Relaxed structures from a DFT study of F on O's site in amorphous In-Ga-Zn oxide (In:Ga:Zn = 1:2:1)

They can include metastable forms and reference structures, such as a clean host or a free molecule. Learned potentials proposed many of the starting structures, and made any amorphous part.

A periodic cell (FGa36In18O98Zn18, charge +1), relaxed in r2SCAN:
171
Lattice="13.0268 0 0 0 13.0268 0 0 0 13.0268" pbc="T T T"
Ga 3.399 8.254 0.049
O 8.498 12.943 0.131
O 12.874 3.846 0.179
Ga 1.465 2.939 0.397
Ga 10.394 8.109 0.36
O 8.156 5.426 0.527
O 7 2.566 0.612
O 4.854 9.157 0.605
O 10.222 9.973 0.629
Ga 8.608 1.603 0.693
O 12.392 8.515 0.735
Ga 11.996 10.383 0.718
Ga 11.312 3.15 0.932
Ga 0.01 0.528 0.957
O 0.29 11.723 0.986
Zn 8.794 11.266 1.057
Ga 1.463 6.003 1.164
O 1.644 1.356 1.349
O 2.288 4.35 1.399
O 4.249 2.401 1.498
O 2.94 7.112 1.513
O 7.374 9.942 1.631
O 11.785 1.608 1.836
Ga 9.147 5.593 2.024
O 9.73 7.381 2
O 10.635 4.489 2.09
Zn 5.693 9.014 2.349
In 3.427 0.547 2.427
Ga 3.788 4.019 2.409
O 5.547 4.556 2.422
O 0.249 6.252 2.463
O 8.541 1.739 2.556
In 6.418 2.351 2.643
O 6.943 7.516 2.622
Ga 8.412 8.644 2.611
O 2.969 11.579 2.732
O 9.678 11.954 2.736
Zn 12.671 8.164 2.752
O 12.043 10.181 2.763
O 5.545 0.378 2.889
In 0.965 11.031 2.968
Ga 2.767 7.844 3.199
O 1.366 8.99 3.246
Ga 6.474 5.896 3.286
O 4.258 8.791 3.537
F 0.293 0.103 3.619
O 8.188 5.175 3.622
In 11.823 5.292 3.608
Ga 9.193 0.421 3.659
Zn 11.962 1.72 3.724
Ga 10.524 10.635 3.712
O 9.252 9.371 4.04
O 3.212 3.955 4.199
O 12.552 3.455 4.262
O 3.082 1.051 4.388
Ga 6.051 12.577 4.445
O 12.071 7.172 4.565
In 3.486 10.391 4.56
O 10.685 0.726 4.704
O 6.085 2.715 4.682
O 2.408 6.797 4.683
O 7.777 0.17 4.815
O 5.563 6.312 4.781
O 5.527 10.884 4.801
Zn 1.388 3.759 4.915
O 1.587 11.164 5.09
Zn 4.247 2.365 5.165
Zn 3.824 5.537 5.168
Ga 8.636 4.622 5.396
O 11.206 11.009 5.423
In 1.516 0.236 5.473
O 10.458 5.085 5.469
Ga 0.731 7.013 5.464
O 8.633 2.835 5.724
Ga 7.156 1.675 5.849
O 5.607 0.399 6.086
O 1.084 2.234 6.074
Zn 11.812 3.642 6.129
O 0.606 5.239 6.079
Zn 10.828 6.984 6.091
Ga 11.207 13.018 6.34
O 3.732 9.223 6.414
Ga 6.145 6.477 6.51
O 0.51 8.462 6.517
In 5.979 9.926 6.621
In 0.173 10.487 6.615
O 7.608 5.401 6.773
In 9.833 10.194 6.786
O 12.966 12.612 6.796
O 9.502 8.171 6.861
O 7.806 10.855 7.023
O 11.241 1.818 7.067
O 4.042 2.387 7.136
O 4.439 5.785 7.055
Zn 3.288 7.401 7.264
O 2.671 0.187 7.364
O 6.292 8.046 7.42
Ga 4.482 0.523 7.489
Ga 2.175 2.2 7.546
Zn 9.382 2.32 7.462
O 10.009 12.254 7.554
O 7.705 1.192 7.669
Ga 8.204 12.434 7.922
O 12.292 3.995 8.041
Ga 0.838 5.072 8.04
O 1.644 6.742 8.129
O 11.426 6.771 8.125
O 11.739 9.812 8.091
Ga 3.347 9.93 8.14
O 2.263 3.894 8.235
O 4.907 10.945 8.168
Zn 4.321 4.208 8.293
O 1.676 10.601 8.263
Zn 12.995 8.068 8.413
Ga 12.31 2.187 8.566
Ga 9.89 7.773 8.618
O 9.276 3.722 8.733
O 6.034 3.497 8.949
Zn 10.775 5.051 8.871
O 1 1.652 8.958
In 7.529 4.954 9.002
In 1.434 12.559 8.98
O 3.688 8.33 9.065
O 4.901 0.448 9.251
Zn 5.638 7.979 9.343
O 8.987 6.466 9.506
O 7.607 12.181 9.639
O 9.733 9.27 9.737
Zn 6.041 11.04 9.734
In 6.518 1.68 9.773
O 12.696 12.229 9.886
O 11.218 1.786 9.961
O 3.597 5.084 10.018
In 11.434 10.586 10.026
O 0.779 5.092 10.095
O 6.209 6.283 10.056
In 2.265 6.883 10.19
Zn 2.164 3.735 10.302
O 0.452 8.014 10.338
O 6.585 9.237 10.497
In 9.631 2.905 10.765
O 10.804 4.649 10.801
O 8.209 1.388 10.886
O 2.449 12.391 10.88
Ga 11.768 0.352 10.976
Ga 8.389 9.221 10.986
O 10.357 12.173 11.03
Ga 4.191 12.963 10.972
Ga 4.878 5.697 11.145
O 7.973 4.302 11.16
Ga 8.557 12.548 11.292
O 5.196 11.537 11.449
O 5.057 1.443 11.61
In 9.208 6.026 11.606
In 12.513 5.386 11.693
O 3.806 7.119 11.699
O 12.596 10.241 11.833
Zn 1.416 11.124 11.912
O 2.617 2.93 11.994
O 8.114 10.778 11.964
Ga 0.4 8.436 12.151
O 12.738 1.05 12.298
O 8.786 7.986 12.263
O 5.277 4.396 12.42
O 1.045 6.577 12.507
O 11.024 6.628 12.486
Ga 4.373 2.752 12.637
O 2.009 9.344 12.557
In 6.232 10.181 12.609
Ga 7.093 4.166 12.786
O 9.895 2.667 12.915

A periodic cell (FGa36In18O98Zn18, charge +1), relaxed in HSE06:
171
Lattice="13.0268 0 0 0 13.0268 0 0 0 13.0268" pbc="T T T"
Ga 3.399 8.243 0.04
O 8.517 12.941 0.115
O 12.871 3.844 0.181
Ga 10.395 8.113 0.343
Ga 1.463 2.942 0.409
O 8.176 5.406 0.519
O 7.005 2.565 0.611
O 4.857 9.15 0.572
O 10.235 9.972 0.609
Ga 8.609 1.595 0.69
O 12.395 8.512 0.744
Ga 12.004 10.374 0.735
Ga 11.311 3.15 0.932
Ga 0.002 0.53 0.966
O 0.238 11.735 1.05
Zn 8.802 11.26 1.051
Ga 1.464 6.002 1.177
O 1.64 1.356 1.35
O 2.288 4.351 1.41
O 4.243 2.394 1.492
O 2.928 7.125 1.517
O 7.367 9.932 1.606
O 11.791 1.623 1.846
Ga 9.148 5.591 2.022
O 9.722 7.375 1.967
O 10.644 4.504 2.087
Zn 5.678 8.988 2.319
In 3.405 0.54 2.435
Ga 3.79 4.008 2.41
O 5.541 4.551 2.416
O 8.523 1.705 2.548
O 0.25 6.245 2.473
In 6.409 2.318 2.626
O 6.932 7.499 2.594
Ga 8.398 8.63 2.579
Zn 12.673 8.16 2.761
O 12.03 10.16 2.787
O 2.937 11.588 2.754
O 9.66 11.927 2.754
O 5.519 0.365 2.882
In 0.942 11.032 2.991
Ga 2.756 7.86 3.2
O 1.361 9.002 3.249
Ga 6.472 5.886 3.273
O 4.244 8.812 3.522
O 8.19 5.187 3.619
In 11.826 5.289 3.609
F 0.289 0.117 3.657
Ga 9.181 0.398 3.659
Zn 11.951 1.723 3.734
Ga 10.504 10.603 3.725
O 9.236 9.335 4.008
O 3.213 3.96 4.197
O 12.539 3.464 4.275
O 3.076 1.048 4.388
Ga 6.026 12.589 4.448
O 6.082 2.694 4.649
O 12.078 7.149 4.574
In 3.478 10.392 4.564
O 10.667 0.721 4.705
O 2.403 6.813 4.684
O 7.755 0.171 4.803
O 5.575 6.308 4.772
O 5.499 10.906 4.833
Zn 1.383 3.755 4.917
Zn 3.826 5.555 5.149
O 1.585 11.162 5.102
Zn 4.244 2.366 5.158
Ga 8.631 4.636 5.396
O 11.184 10.99 5.434
In 1.528 0.229 5.484
O 10.448 5.096 5.471
Ga 0.731 7.009 5.48
O 8.613 2.855 5.729
Ga 7.156 1.677 5.833
O 5.593 0.426 6.08
O 1.097 2.224 6.066
Zn 11.804 3.666 6.138
O 0.622 5.237 6.093
Zn 10.825 6.995 6.098
Ga 11.205 13.021 6.335
O 3.724 9.232 6.413
Ga 6.146 6.483 6.499
O 0.478 8.46 6.524
In 5.99 9.941 6.625
In 0.175 10.483 6.627
O 7.605 5.413 6.775
In 9.849 10.211 6.834
O 12.961 12.602 6.784
O 9.523 8.196 6.888
O 4.442 5.791 7.038
O 7.818 10.861 7.019
O 11.232 1.826 7.063
O 4.029 2.409 7.134
Zn 3.3 7.406 7.269
O 2.682 0.204 7.371
O 6.28 8.057 7.396
Ga 4.486 0.567 7.49
Ga 2.162 2.203 7.547
Zn 9.366 2.327 7.46
O 10.01 12.269 7.551
O 7.702 1.187 7.651
Ga 8.206 12.441 7.918
O 12.294 4 8.051
Ga 0.846 5.069 8.052
O 1.648 6.739 8.128
O 11.424 6.774 8.143
O 11.748 9.839 8.119
Ga 3.358 9.931 8.136
O 1.693 10.617 8.249
O 4.928 10.913 8.186
O 2.253 3.879 8.265
Zn 4.321 4.22 8.287
Zn 12.994 8.062 8.427
Ga 12.294 2.191 8.56
Ga 9.897 7.773 8.637
O 9.277 3.72 8.746
O 0.972 1.63 8.929
O 6.045 3.505 8.947
Zn 10.779 5.051 8.897
In 7.538 4.954 9.006
In 1.429 12.562 8.962
O 3.691 8.332 9.064
O 4.942 0.446 9.237
Zn 5.652 7.985 9.334
O 8.995 6.457 9.511
O 7.643 12.159 9.634
Zn 6.066 11.04 9.744
In 6.515 1.707 9.784
O 9.751 9.259 9.763
O 12.742 12.204 9.943
O 11.223 1.783 9.966
O 3.602 5.096 10.009
O 6.205 6.277 10.039
O 0.778 5.111 10.106
In 11.444 10.586 10.054
In 2.275 6.896 10.178
Zn 2.17 3.765 10.324
O 0.489 8.028 10.345
O 6.595 9.233 10.505
In 9.633 2.9 10.771
O 10.807 4.636 10.827
O 2.482 12.373 10.832
O 8.21 1.387 10.863
Ga 11.785 0.354 10.977
Ga 8.395 9.219 10.998
O 10.372 12.179 11.014
Ga 4.212 12.962 10.95
Ga 4.882 5.698 11.136
O 7.983 4.304 11.161
Ga 8.571 12.544 11.281
O 5.221 11.556 11.458
O 5.039 1.462 11.583
In 9.217 6.026 11.605
In 12.516 5.382 11.701
O 3.795 7.1 11.699
O 12.608 10.227 11.845
Zn 1.44 11.071 11.809
O 2.614 2.943 12.009
O 8.113 10.777 11.962
Ga 0.4 8.419 12.165
O 12.723 1.054 12.315
O 8.777 7.974 12.262
O 5.287 4.39 12.404
O 11.045 6.686 12.403
O 1.03 6.568 12.528
O 2.015 9.328 12.54
Ga 4.369 2.756 12.636
In 6.237 10.186 12.604
Ga 7.099 4.162 12.781
O 9.894 2.661 12.921

A periodic cell (FGa36In18O98Zn18, charge -1), relaxed in r2SCAN:
171
Lattice="13.0268 0 0 0 13.0268 0 0 0 13.0268" pbc="T T T"
Ga 3.378 8.268 0.08
O 8.527 12.986 0.105
O 12.826 3.949 0.193
O 3.224 12.813 0.331
Ga 10.42 8.157 0.354
Ga 1.358 2.848 0.52
O 8.125 5.467 0.526
O 6.998 2.585 0.602
O 4.838 9.185 0.61
Ga 8.623 1.635 0.685
O 12.405 8.564 0.732
Ga 12.003 10.465 0.683
O 10.222 9.989 0.764
Ga 0.156 0.744 0.864
Ga 11.286 3.199 0.917
Zn 8.778 11.294 1.028
O 0.364 11.834 0.971
Ga 1.439 5.976 1.118
O 4.245 2.401 1.537
O 2.238 4.326 1.473
O 2.919 7.088 1.502
O 7.351 9.962 1.642
O 11.715 1.616 1.78
Ga 9.132 5.632 2.018
O 9.718 7.409 1.987
O 10.594 4.503 2.117
In 3.704 0.237 2.283
O 5.514 4.584 2.438
O 0.223 6.264 2.417
Zn 5.674 9.03 2.356
O 8.547 1.774 2.546
Ga 3.761 3.991 2.455
In 6.414 2.348 2.626
O 6.944 7.537 2.632
Ga 8.414 8.678 2.595
Zn 12.685 8.181 2.701
O 12.089 10.259 2.731
O 9.655 11.974 2.717
O 3.046 11.36 2.831
O 5.737 0.277 2.858
In 1.003 11.037 2.987
Ga 2.749 7.807 3.189
Ga 6.455 5.919 3.289
O 1.356 8.962 3.287
F 0.383 0.156 3.568
Ga 9.217 0.453 3.632
Zn 12.008 1.726 3.649
O 8.174 5.203 3.621
In 11.832 5.298 3.59
O 4.277 8.681 3.566
Ga 10.539 10.661 3.66
O 9.277 9.392 4.021
O 3.133 0.972 4.179
O 3.225 3.928 4.249
O 12.562 3.462 4.264
Ga 6.143 12.496 4.46
O 10.723 0.752 4.649
O 12.08 7.173 4.557
In 3.507 10.281 4.622
O 6.087 2.695 4.652
O 2.389 6.738 4.656
O 7.838 0.157 4.825
O 5.573 6.304 4.811
O 5.567 10.815 4.824
Zn 1.39 3.784 4.937
Zn 4.238 2.261 5.103
O 1.616 11.143 5.113
Zn 3.835 5.526 5.181
In 1.617 0.223 5.43
Ga 8.629 4.635 5.385
O 11.219 11.011 5.376
O 10.455 5.093 5.46
Ga 0.735 7.022 5.464
O 8.638 2.851 5.702
Ga 7.173 1.662 5.821
O 5.585 0.404 6.007
O 1.188 2.211 6.034
Zn 11.778 3.638 6.116
O 0.602 5.247 6.097
Zn 10.835 6.988 6.077
Ga 11.231 0.003 6.28
Ga 6.143 6.48 6.538
O 0.542 8.478 6.511
O 3.738 9.159 6.451
In 0.188 10.526 6.626
In 6.024 9.908 6.674
In 9.848 10.201 6.735
O 12.99 12.65 6.676
O 7.611 5.407 6.777
O 9.499 8.172 6.825
O 11.242 1.832 7.027
O 7.834 10.881 6.953
O 4.061 2.395 7.098
O 4.436 5.78 7.072
Zn 3.283 7.373 7.315
O 2.718 0.189 7.399
Ga 4.548 0.558 7.495
Zn 9.375 2.316 7.459
O 6.313 8.03 7.473
O 10.042 12.259 7.495
O 7.742 1.176 7.608
Ga 2.198 2.159 7.562
Ga 8.243 12.437 7.915
O 12.296 3.973 8.032
O 11.739 9.796 8.049
Ga 0.837 5.051 8.053
O 1.631 6.726 8.148
O 11.415 6.778 8.118
Ga 3.335 9.905 8.165
O 1.683 10.613 8.248
O 4.909 10.867 8.186
O 2.259 3.86 8.271
Zn 4.288 4.214 8.307
Zn 12.999 8.08 8.395
Ga 12.315 2.146 8.539
Ga 9.867 7.782 8.59
O 9.261 3.743 8.713
Zn 10.783 5.046 8.859
O 1.001 1.624 8.959
O 6.003 3.55 8.967
In 7.518 4.982 9.009
O 3.667 8.311 9.099
In 1.533 12.526 9.122
O 5.137 0.341 9.166
Zn 5.632 8.057 9.406
O 8.969 6.486 9.498
O 7.742 12.023 9.615
O 9.697 9.296 9.665
Zn 5.887 11.432 9.741
O 12.62 12.276 9.671
In 6.392 1.765 9.899
O 11.161 1.787 9.897
In 11.435 10.587 9.985
O 0.747 5.103 10.096
O 3.567 5.098 10.054
O 6.193 6.32 10.068
In 2.229 6.885 10.229
O 0.469 8.081 10.323
Zn 2.129 3.742 10.356
O 6.549 9.305 10.556
In 9.609 2.916 10.743
O 8.171 1.388 10.839
O 10.785 4.681 10.787
Ga 11.735 0.319 10.874
Ga 8.373 9.287 10.939
O 2.574 12.251 10.885
O 10.336 12.159 10.978
O 7.953 4.323 11.159
Ga 4.861 5.737 11.152
Ga 8.546 12.542 11.27
O 4.935 1.6 11.558
In 9.201 6.057 11.606
O 5.427 11.768 11.593
In 12.493 5.436 11.705
O 3.797 7.164 11.71
Ga 4.072 12.978 11.703
O 12.405 10.208 11.827
O 8.166 10.783 12.017
O 2.529 3.03 12.091
Ga 0.408 8.604 12.113
O 12.645 1.03 12.204
O 8.843 8.043 12.207
O 5.257 4.453 12.447
O 1.054 6.645 12.476
O 10.996 6.603 12.562
In 6.247 10.176 12.594
Zn 1.956 11.422 12.618
Ga 4.282 2.846 12.697
O 2.014 9.437 12.672
Ga 7.074 4.194 12.789
O 9.854 2.749 12.895

A periodic cell (FGa36In18O98Zn18, charge -1), relaxed in HSE06:
171
Lattice="13.0268 0 0 0 13.0268 0 0 0 13.0268" pbc="T T T"
Ga 3.372 8.258 0.072
O 8.532 12.985 0.09
O 12.822 3.944 0.188
Ga 10.421 8.161 0.339
O 3.23 12.796 0.355
Ga 1.358 2.849 0.52
O 8.145 5.454 0.519
O 7.003 2.591 0.6
O 4.842 9.168 0.574
Ga 8.621 1.63 0.675
O 12.406 8.561 0.745
O 10.23 9.988 0.748
Ga 12.009 10.453 0.695
Ga 0.143 0.737 0.866
Ga 11.286 3.194 0.915
Zn 8.779 11.288 1.019
O 0.357 11.829 0.981
Ga 1.441 5.975 1.127
O 4.25 2.402 1.536
O 2.243 4.326 1.471
O 2.909 7.1 1.508
O 7.344 9.948 1.61
O 11.722 1.626 1.789
Ga 9.135 5.629 2.017
O 9.712 7.401 1.956
O 10.606 4.514 2.112
In 3.688 0.222 2.299
Zn 5.661 9.001 2.32
O 5.506 4.592 2.429
O 0.227 6.251 2.426
O 8.53 1.745 2.532
Ga 3.763 3.988 2.453
In 6.404 2.315 2.605
O 6.937 7.524 2.607
Ga 8.403 8.666 2.558
Zn 12.688 8.172 2.704
O 12.083 10.267 2.74
O 9.642 11.955 2.724
O 5.713 0.261 2.855
O 3.021 11.361 2.856
In 0.989 11.032 3.01
Ga 2.74 7.821 3.192
Ga 6.456 5.914 3.278
O 1.346 8.966 3.292
F 0.389 0.159 3.579
Ga 9.208 0.435 3.624
O 8.178 5.217 3.618
In 11.838 5.293 3.592
O 4.264 8.703 3.552
Zn 12.004 1.724 3.659
Ga 10.523 10.64 3.666
O 9.268 9.362 3.979
O 3.129 0.96 4.185
O 3.225 3.935 4.242
O 12.553 3.468 4.274
Ga 6.121 12.507 4.466
O 10.707 0.749 4.646
O 6.084 2.674 4.616
O 12.09 7.151 4.564
In 3.507 10.282 4.631
O 2.39 6.758 4.664
O 7.82 0.157 4.806
O 5.586 6.304 4.803
Zn 1.388 3.777 4.94
O 5.548 10.835 4.859
Zn 4.235 2.263 5.096
O 1.619 11.139 5.128
Zn 3.84 5.54 5.164
In 1.626 0.213 5.442
Ga 8.626 4.652 5.385
O 11.19 10.998 5.381
O 10.448 5.103 5.462
Ga 0.738 7.022 5.478
O 8.62 2.873 5.698
Ga 7.178 1.665 5.798
O 5.576 0.427 6.004
O 1.204 2.199 6.027
Zn 11.772 3.655 6.123
O 0.619 5.245 6.106
Zn 10.835 6.998 6.081
Ga 11.225 0.001 6.27
Ga 6.144 6.486 6.529
O 0.514 8.478 6.518
O 3.726 9.168 6.452
In 0.203 10.528 6.649
In 6.041 9.927 6.682
O 12.981 12.638 6.651
O 7.607 5.416 6.78
O 9.52 8.196 6.844
In 9.871 10.217 6.784
O 11.238 1.838 7.02
O 7.852 10.883 6.961
O 4.051 2.413 7.093
O 4.442 5.783 7.058
Zn 3.296 7.375 7.322
O 2.727 0.203 7.414
Zn 9.364 2.327 7.45
O 6.301 8.043 7.447
Ga 4.552 0.595 7.494
O 10.047 12.271 7.499
O 7.754 1.171 7.571
Ga 2.188 2.155 7.564
Ga 8.248 12.447 7.91
O 12.302 3.976 8.037
Ga 0.849 5.045 8.06
O 1.635 6.722 8.146
O 11.409 6.78 8.132
O 11.752 9.819 8.072
Ga 3.347 9.907 8.163
O 1.706 10.638 8.248
O 4.926 10.849 8.197
O 2.253 3.843 8.294
Zn 4.292 4.218 8.299
Zn 12.995 8.072 8.408
Ga 12.303 2.147 8.531
Ga 9.868 7.779 8.602
O 9.261 3.744 8.721
O 0.98 1.604 8.936
Zn 10.788 5.044 8.877
O 6.01 3.548 8.985
In 7.522 4.976 9.015
O 3.672 8.315 9.097
In 1.544 12.53 9.14
O 5.162 0.362 9.152
Zn 5.646 8.061 9.396
O 8.97 6.479 9.501
O 7.746 12.039 9.609
O 9.713 9.288 9.68
Zn 5.89 11.462 9.741
O 12.643 12.263 9.702
In 6.378 1.779 9.933
O 11.16 1.79 9.896
O 3.569 5.108 10.041
O 6.186 6.311 10.049
In 11.447 10.587 10.008
O 0.748 5.118 10.105
In 2.236 6.892 10.216
O 0.5 8.086 10.329
Zn 2.135 3.766 10.371
O 6.564 9.29 10.564
In 9.61 2.916 10.746
O 8.169 1.397 10.831
O 10.788 4.671 10.804
Ga 11.738 0.323 10.866
Ga 8.383 9.285 10.945
O 2.571 12.272 10.903
O 10.34 12.163 10.958
Ga 4.861 5.738 11.142
O 7.965 4.331 11.161
Ga 8.555 12.542 11.26
O 4.93 1.59 11.575
In 9.211 6.06 11.602
O 5.412 11.753 11.594
In 12.498 5.43 11.71
O 3.78 7.145 11.71
Ga 4.071 12.969 11.733
O 12.397 10.182 11.837
O 8.16 10.786 12.004
O 2.538 3.033 12.097
Ga 0.409 8.588 12.123
O 12.612 1.025 12.22
O 8.838 8.035 12.205
O 5.267 4.447 12.427
O 1.039 6.64 12.493
O 11.015 6.65 12.49
In 6.248 10.167 12.575
Zn 1.951 11.414 12.628
Ga 4.285 2.849 12.703
O 2.012 9.428 12.674
Ga 7.081 4.197 12.786
O 9.856 2.741 12.897

A periodic cell (Ga36In18O99Zn18), relaxed in r2SCAN:
171
Lattice="13.0268 0 0 0 13.0268 0 0 0 13.0268" pbc="T T T"
O 12.283 12.525 0.035
O 8.5 13.003 0.024
O 12.798 3.754 0.093
Ga 3.344 8.21 0.079
O 3.499 12.6 0.194
Ga 1.423 2.946 0.418
Ga 10.39 8.111 0.361
Ga 11.724 10.605 0.408
O 8.101 5.484 0.52
O 4.753 9.241 0.544
O 6.971 2.577 0.578
Ga 8.585 1.617 0.706
O 12.279 8.572 0.754
O 10.061 9.934 0.93
Ga 11.223 3.252 0.968
Zn 8.669 11.353 1.008
Ga 1.431 5.962 1.143
O 1.454 1.333 1.215
O 2.257 4.328 1.414
Ga 12.887 0.478 1.527
O 4.237 2.414 1.476
O 2.849 7.116 1.536
O 7.255 10.009 1.604
O 11.607 1.746 1.926
Ga 9.087 5.658 2.023
O 9.662 7.431 2.015
O 10.543 4.53 2.135
In 3.448 0.307 2.154
O 12.154 10.835 2.23
Zn 5.583 9.061 2.315
Ga 3.76 3.981 2.437
O 5.492 4.607 2.432
O 0.155 6.065 2.401
Ga 8.364 8.741 2.514
O 8.487 1.788 2.555
In 6.337 2.297 2.596
O 6.889 7.601 2.64
Zn 12.627 7.937 2.563
O 9.639 12.111 2.637
O 5.559 0.285 2.795
O 2.891 11.366 2.751
Ga 2.623 7.839 3.225
In 0.917 10.971 3.178
Ga 6.431 5.952 3.277
O 1.115 8.878 3.297
Ga 10.642 10.749 3.345
O 0.238 0.052 3.359
O 4.147 8.733 3.5
O 8.15 5.24 3.639
Ga 9.187 0.504 3.674
In 11.767 5.176 3.676
Zn 12.034 1.612 3.836
O 9.271 9.571 3.895
O 3.055 0.956 4.151
O 3.19 3.902 4.219
O 12.526 3.384 4.364
Ga 6.048 12.503 4.36
O 12.047 7.086 4.529
O 6.04 2.662 4.632
O 2.326 6.673 4.619
In 3.514 10.36 4.582
O 5.553 10.79 4.713
O 7.754 0.126 4.758
O 10.629 0.767 4.815
O 5.537 6.342 4.792
Zn 1.385 3.727 4.949
Zn 4.201 2.19 5.082
Zn 3.82 5.505 5.134
O 11.395 10.718 5.071
O 1.639 11.105 5.178
In 1.492 0.217 5.321
Ga 8.599 4.59 5.382
O 10.439 4.986 5.517
Ga 0.688 6.943 5.465
O 8.575 2.804 5.714
Ga 7.111 1.603 5.798
O 5.518 0.359 5.957
O 1.093 2.17 6.065
O 0.547 5.172 6.141
Zn 10.842 6.888 6.082
In 9.626 10.095 6.067
Zn 11.868 3.587 6.255
Ga 11.209 0.039 6.427
O 3.741 9.136 6.398
Ga 6.118 6.436 6.525
O 0.625 8.405 6.493
In 5.929 9.838 6.587
In 0.122 10.423 6.581
O 9.512 8.141 6.705
O 7.746 10.804 6.736
O 12.941 12.558 6.659
O 7.595 5.376 6.767
O 4.403 5.744 7.031
O 4.023 2.338 7.081
O 2.666 0.137 7.34
Zn 3.25 7.343 7.282
O 10.02 11.96 7.276
O 11.183 1.684 7.391
O 6.304 7.994 7.446
Ga 4.495 0.476 7.461
Zn 9.299 2.28 7.458
O 7.744 1.036 7.553
Ga 2.161 2.082 7.556
Ga 8.257 12.266 7.788
Ga 0.83 4.994 8.103
O 11.418 6.748 8.063
O 11.844 9.66 8.079
Ga 3.314 9.875 8.124
O 4.88 10.861 8.112
O 12.299 3.873 8.164
Zn 4.296 4.152 8.235
O 1.629 6.665 8.157
O 1.653 10.547 8.224
O 2.249 3.793 8.265
Zn 0.007 8.046 8.408
Ga 9.892 7.841 8.49
O 9.29 3.658 8.758
Zn 10.743 5.061 8.845
Ga 12.32 2.081 8.85
O 6.055 3.536 8.851
O 1.041 1.538 9.013
In 7.553 4.97 8.997
O 5.153 0.311 9.121
O 3.673 8.285 9.066
In 1.55 12.445 9.088
O 9.04 6.465 9.418
Zn 5.645 8.028 9.366
O 7.796 11.888 9.503
O 9.651 9.288 9.6
Zn 5.923 11.366 9.637
In 6.469 1.739 9.732
In 11.363 10.599 9.831
O 3.622 5.082 9.991
O 12.749 12.213 9.981
O 0.794 5.056 10.143
O 6.247 6.316 10.076
In 2.25 6.854 10.21
Zn 2.211 3.713 10.307
O 0.487 7.996 10.352
O 11.543 1.773 10.519
O 6.535 9.269 10.547
O 8.238 1.324 10.678
O 2.801 12.153 10.724
In 9.666 2.852 10.78
O 10.794 4.654 10.767
Ga 8.37 9.267 10.897
O 10.304 12.131 10.901
Ga 4.889 5.724 11.119
O 7.988 4.287 11.153
Ga 8.503 12.495 11.189
Ga 11.81 0.073 11.278
O 5.022 1.659 11.448
O 5.629 11.83 11.488
Ga 4.243 13.013 11.541
In 9.213 6.035 11.562
In 12.484 5.4 11.7
O 3.767 7.099 11.725
O 12.126 9.974 11.732
O 2.588 2.963 12.023
O 8.189 10.753 11.991
Ga 0.31 8.54 12.124
O 8.891 8.022 12.156
O 5.275 4.467 12.432
Zn 2.496 11.177 12.412
O 0.984 6.625 12.533
Ga 4.359 2.836 12.647
In 6.233 10.187 12.553
O 10.961 6.481 12.657
O 1.952 9.382 12.652
Ga 7.089 4.191 12.777
O 9.846 2.709 12.923
